Relaxed structures from a DFT study of AlCl4 adsorbed on Al-terminated Al3Ti(110)

They can include metastable forms and reference structures, such as a clean host or a free molecule. Learned potentials proposed many of the starting structures, and made any amorphous part.

A slab (Al67Cl4Ti18), relaxed in rev-vdW-DF2 with the first 48 atoms held:
89
Lattice="10.842 0 0 -2.7105 12.9145 0 0 0 27.5" pbc="T T F"
Al 1.355 2.152 6
Al 4.066 2.152 6
Al 6.776 2.152 6
Al 9.487 2.152 6
Al -1.355 6.457 6
Al 1.355 6.457 6
Al 4.066 6.457 6
Al 6.776 6.457 6
Al -1.355 10.762 6
Al 1.355 10.762 6
Al 4.066 10.762 6
Al 6.776 10.762 6
Al 0 0 7.355
Ti 2.711 0 7.355
Al 5.421 0 7.355
Ti 8.132 0 7.355
Ti 0 4.305 7.355
Al 2.71 4.305 7.355
Ti 5.421 4.305 7.355
Al 8.132 4.305 7.355
Al 0 8.61 7.355
Ti 2.711 8.61 7.355
Al 5.421 8.61 7.355
Ti 8.131 8.61 7.355
Al 1.355 2.152 8.71
Al 4.066 2.152 8.71
Al 6.776 2.152 8.71
Al 9.487 2.152 8.71
Al -1.355 6.457 8.71
Al 1.355 6.457 8.71
Al 4.066 6.457 8.71
Al 6.776 6.457 8.71
Al -1.355 10.762 8.71
Al 1.355 10.762 8.71
Al 4.066 10.762 8.71
Al 6.776 10.762 8.71
Ti 0 0 10.066
Al 2.711 0 10.066
Ti 5.421 0 10.066
Al 8.132 0 10.066
Al 0 4.305 10.066
Ti 2.71 4.305 10.066
Al 5.421 4.305 10.066
Ti 8.132 4.305 10.066
Ti 0 8.61 10.066
Al 2.711 8.61 10.066
Ti 5.421 8.61 10.066
Al 8.131 8.61 10.066
Al 1.355 2.163 11.411
Al 4.067 2.154 11.371
Al 6.775 2.154 11.373
Al 9.487 2.163 11.412
Al 1.355 6.446 11.412
Al 9.487 6.447 11.411
Al 4.067 6.455 11.373
Al 6.775 6.456 11.37
Al -1.355 10.762 11.412
Al 1.353 10.755 11.411
Al 4.066 10.762 11.411
Al 6.779 10.77 11.411
Ti 2.719 0.009 12.775
Ti 8.123 0.016 12.776
Ti 0 4.305 12.8
Ti 5.421 4.305 12.752
Ti 2.719 8.594 12.777
Ti 8.123 8.601 12.775
Al 2.717 4.306 12.921
Al 8.124 4.303 12.92
Al 0.001 0.053 13.024
Al -0.001 8.557 13.024
Al 5.422 8.646 12.959
Al 2.709 12.878 12.959
Al 4.095 2.141 14.002
Al 6.745 2.143 14.003
Al 4.097 6.467 14.003
Al 6.746 6.468 14.002
Al 1.4 2.168 14.146
Al 9.442 2.167 14.148
Al 1.4 6.442 14.149
Al 9.442 6.442 14.145
Al -1.355 10.762 14.064
Al 1.351 10.752 14.067
Al 4.066 10.762 14.073
Al 6.78 10.772 14.067
Al -0.001 4.304 15.562
Cl 1.586 2.664 16.437
Cl 9.25 2.664 16.436
Cl 1.59 5.946 16.436
Cl 9.255 5.945 16.436

A slab (Al67Cl4Ti18), relaxed in rev-vdW-DF2 with the first 48 atoms held:
89
Lattice="10.842 0 0 -2.7105 12.9145 0 0 0 27.5" pbc="T T F"
Al 1.355 2.152 6
Al 4.066 2.152 6
Al 6.776 2.152 6
Al 9.487 2.152 6
Al -1.355 6.457 6
Al 1.355 6.457 6
Al 4.066 6.457 6
Al 6.776 6.457 6
Al -1.355 10.762 6
Al 1.355 10.762 6
Al 4.066 10.762 6
Al 6.776 10.762 6
Al 0 0 7.355
Ti 2.711 0 7.355
Al 5.421 0 7.355
Ti 8.132 0 7.355
Ti 0 4.305 7.355
Al 2.71 4.305 7.355
Ti 5.421 4.305 7.355
Al 8.132 4.305 7.355
Al 0 8.61 7.355
Ti 2.711 8.61 7.355
Al 5.421 8.61 7.355
Ti 8.131 8.61 7.355
Al 1.355 2.152 8.71
Al 4.066 2.152 8.71
Al 6.776 2.152 8.71
Al 9.487 2.152 8.71
Al -1.355 6.457 8.71
Al 1.355 6.457 8.71
Al 4.066 6.457 8.71
Al 6.776 6.457 8.71
Al -1.355 10.762 8.71
Al 1.355 10.762 8.71
Al 4.066 10.762 8.71
Al 6.776 10.762 8.71
Ti 0 0 10.066
Al 2.711 0 10.066
Ti 5.421 0 10.066
Al 8.132 0 10.066
Al 0 4.305 10.066
Ti 2.71 4.305 10.066
Al 5.421 4.305 10.066
Ti 8.132 4.305 10.066
Ti 0 8.61 10.066
Al 2.711 8.61 10.066
Ti 5.421 8.61 10.066
Al 8.131 8.61 10.066
Al 4.067 2.148 11.383
Al 1.354 2.157 11.409
Al 6.774 2.154 11.369
Al 9.486 2.161 11.401
Al 1.361 6.448 11.37
Al 4.057 6.45 11.399
Al -1.347 6.456 11.425
Al 6.772 6.459 11.399
Al -1.359 10.763 11.416
Al 1.351 10.757 11.406
Al 4.064 10.758 11.405
Al 6.778 10.765 11.412
Ti 2.709 8.627 12.744
Ti 2.711 0.013 12.794
Ti 8.119 0.002 12.768
Ti -0.007 4.293 12.79
Ti 5.433 4.293 12.757
Ti 8.123 8.604 12.784
Al 2.726 4.297 12.872
Al 0.001 0.023 13.019
Al 8.131 4.294 12.952
Al 0.001 8.586 13.002
Al 5.409 8.617 12.984
Al 2.702 12.883 12.954
Al 6.735 2.136 13.994
Al 4.087 2.152 14.022
Al 1.335 6.406 14.016
Al 6.777 6.454 14.039
Al 9.426 2.087 14.11
Al 1.401 2.184 14.132
Al 4.13 6.413 14.086
Al -1.364 10.753 14.073
Al 1.343 10.764 14.065
Al 4.064 10.767 14.066
Al 6.775 10.763 14.068
Al 9.453 6.476 14.161
Al -0.185 4.182 15.465
Cl 2.711 6.6 15.969
Cl 9.158 2.634 16.423
Cl 1.557 3.156 16.504
Cl -0.978 6.001 16.604

A slab (Al67Cl4Ti18), relaxed in rev-vdW-DF2 with the first 48 atoms held:
89
Lattice="10.842 0 0 -2.7105 12.9145 0 0 0 27.5" pbc="T T F"
Al 1.355 2.152 6
Al 4.066 2.152 6
Al 6.776 2.152 6
Al 9.487 2.152 6
Al -1.355 6.457 6
Al 1.355 6.457 6
Al 4.066 6.457 6
Al 6.776 6.457 6
Al -1.355 10.762 6
Al 1.355 10.762 6
Al 4.066 10.762 6
Al 6.776 10.762 6
Al 0 0 7.355
Ti 2.711 0 7.355
Al 5.421 0 7.355
Ti 8.132 0 7.355
Ti 0 4.305 7.355
Al 2.71 4.305 7.355
Ti 5.421 4.305 7.355
Al 8.132 4.305 7.355
Al 0 8.61 7.355
Ti 2.711 8.61 7.355
Al 5.421 8.61 7.355
Ti 8.131 8.61 7.355
Al 1.355 2.152 8.71
Al 4.066 2.152 8.71
Al 6.776 2.152 8.71
Al 9.487 2.152 8.71
Al -1.355 6.457 8.71
Al 1.355 6.457 8.71
Al 4.066 6.457 8.71
Al 6.776 6.457 8.71
Al -1.355 10.762 8.71
Al 1.355 10.762 8.71
Al 4.066 10.762 8.71
Al 6.776 10.762 8.71
Ti 0 0 10.066
Al 2.711 0 10.066
Ti 5.421 0 10.066
Al 8.132 0 10.066
Al 0 4.305 10.066
Ti 2.71 4.305 10.066
Al 5.421 4.305 10.066
Ti 8.132 4.305 10.066
Ti 0 8.61 10.066
Al 2.711 8.61 10.066
Ti 5.421 8.61 10.066
Al 8.131 8.61 10.066
Al 1.356 2.151 11.412
Al 4.065 2.151 11.413
Al 6.777 2.153 11.409
Al 9.486 2.154 11.41
Al -1.355 6.46 11.406
Al 1.355 6.459 11.406
Al 4.063 6.454 11.41
Al 6.779 6.455 11.411
Al -1.358 10.767 11.407
Al 1.359 10.766 11.407
Al 4.069 10.762 11.377
Al 6.773 10.762 11.377
Ti 8.132 -0.001 12.768
Ti 0 4.315 12.789
Ti 5.421 4.302 12.786
Ti 2.716 8.616 12.76
Ti 8.126 8.616 12.761
Ti 0 12.905 12.77
Al 5.421 8.583 12.945
Al 2.711 4.304 12.978
Al 8.131 4.309 12.972
Al 0 8.65 13.012
Al -2.706 12.899 12.98
Al 2.706 12.899 12.979
Al 4.085 10.744 14.003
Al 6.757 10.744 14.003
Al 1.359 2.143 14.067
Al 4.06 2.139 14.068
Al 6.776 2.151 14.064
Al 9.489 2.156 14.066
Al -1.36 6.479 14.066
Al 1.361 6.477 14.067
Al 4.061 6.465 14.068
Al 6.78 6.466 14.069
Al -1.372 10.773 14.154
Al 1.372 10.773 14.153
Cl -1.713 10.87 16.645
Cl 1.712 10.868 16.645
Cl -0.002 7.78 17.019
Al -0.001 9.835 17.608
Cl 0 10.208 19.672

A slab (Al67Cl4Ti18), relaxed in rev-vdW-DF2 with the first 48 atoms held:
89
Lattice="10.842 0 0 -2.7105 12.9145 0 0 0 27.5" pbc="T T F"
Al 1.355 2.152 6
Al 4.066 2.152 6
Al 6.776 2.152 6
Al 9.487 2.152 6
Al -1.355 6.457 6
Al 1.355 6.457 6
Al 4.066 6.457 6
Al 6.776 6.457 6
Al -1.355 10.762 6
Al 1.355 10.762 6
Al 4.066 10.762 6
Al 6.776 10.762 6
Al 0 0 7.355
Ti 2.711 0 7.355
Al 5.421 0 7.355
Ti 8.132 0 7.355
Ti 0 4.305 7.355
Al 2.71 4.305 7.355
Ti 5.421 4.305 7.355
Al 8.132 4.305 7.355
Al 0 8.61 7.355
Ti 2.711 8.61 7.355
Al 5.421 8.61 7.355
Ti 8.131 8.61 7.355
Al 1.355 2.152 8.71
Al 4.066 2.152 8.71
Al 6.776 2.152 8.71
Al 9.487 2.152 8.71
Al -1.355 6.457 8.71
Al 1.355 6.457 8.71
Al 4.066 6.457 8.71
Al 6.776 6.457 8.71
Al -1.355 10.762 8.71
Al 1.355 10.762 8.71
Al 4.066 10.762 8.71
Al 6.776 10.762 8.71
Ti 0 0 10.066
Al 2.711 0 10.066
Ti 5.421 0 10.066
Al 8.132 0 10.066
Al 0 4.305 10.066
Ti 2.71 4.305 10.066
Al 5.421 4.305 10.066
Ti 8.132 4.305 10.066
Ti 0 8.61 10.066
Al 2.711 8.61 10.066
Ti 5.421 8.61 10.066
Al 8.131 8.61 10.066
Al 1.359 2.157 11.407
Al 4.069 2.152 11.377
Al 6.773 2.152 11.377
Al 9.484 2.157 11.407
Al -1.354 6.456 11.412
Al 1.354 6.456 11.413
Al 4.066 6.458 11.409
Al 6.775 6.459 11.41
Al -1.355 10.764 11.406
Al 1.352 10.759 11.41
Al 4.069 10.759 11.411
Al 6.776 10.765 11.406
Ti 2.716 0.006 12.759
Ti 8.126 0.007 12.76
Ti 0 4.295 12.771
Ti 5.421 4.304 12.768
Ti 2.711 8.607 12.786
Ti 8.131 8.62 12.789
Al 2.711 12.888 12.945
Al 0 0.04 13.01
Al 2.706 4.289 12.98
Al 8.136 4.289 12.981
Al 0 8.609 12.978
Al 5.421 8.614 12.973
Al 4.085 2.135 14.004
Al 6.757 2.135 14.003
Al -1.352 6.448 14.067
Al 1.349 6.444 14.068
Al 4.066 6.456 14.064
Al 6.779 6.461 14.066
Al -1.349 10.782 14.067
Al 1.351 10.77 14.068
Al 4.069 10.771 14.069
Al 6.771 10.784 14.066
Al 1.372 2.162 14.153
Al 9.47 2.162 14.155
Cl 1.712 2.243 16.646
Cl 9.13 2.248 16.646
Cl 8.127 12.069 17.013
Al -0.001 1.208 17.607
Cl -0.001 1.576 19.672
